Relaxed crystal structures

Th2PoTe (Fm-3m), relaxed in r2SCAN+rVV10:
{"group": "Fm-3m", "cell": {"a": 7.777}, "sites": [["Th", "8c", 0.25, 0.25, 0.25], ["Po", "4a", 0, 0, 0], ["Te", "4b", 0.5, 0.5, 0.5]]}

ThPaSbTe (F-43m), relaxed in r2SCAN+rVV10:
{"group": "F-43m", "cell": {"a": 7.617}, "sites": [["Th", "4c", 0.25, 0.25, 0.25], ["Pa", "4d", 0.75, 0.75, 0.75], ["Sb", "4a", 0, 0, 0], ["Te", "4b", 0.5, 0.5, 0.5]]}

CaTe (P-6m2), no spin, relaxed in r2SCAN+rVV10:
{"group": "P-6m2", "cell": {"a": 4.337, "c": 4.016}, "sites": [["Ca", "1a", 0, 0, 0], ["Te", "1d", "1/3", "2/3", 0.5]]}

La2HgTe (I4/mmm), relaxed in r2SCAN+rVV10:
{"group": "I4/mmm", "cell": {"a": 5.845, "c": 6.909}, "sites": [["La", "4d", 0, 0.5, 0.25], ["Hg", "2a", 0, 0, 0], ["Te", "2b", 0, 0, 0.5]]}

ThZrTe2 (P4/mmm), relaxed in r2SCAN+rVV10:
{"group": "P4/mmm", "cell": {"a": 3.704, "c": 7.442}, "sites": [["Th", "1a", 0, 0, 0], ["Zr", "1b", 0, 0, 0.5], ["Te", "2h", 0.5, 0.5, 0.2674]]}

Th2PoTe (P4/mmm), relaxed in r2SCAN+rVV10:
{"group": "P4/mmm", "cell": {"a": 3.887, "c": 7.785}, "sites": [["Te", "1a", 0, 0, 0], ["Po", "1b", 0, 0, 0.5], ["Th", "2h", 0.5, 0.5, 0.2443]]}
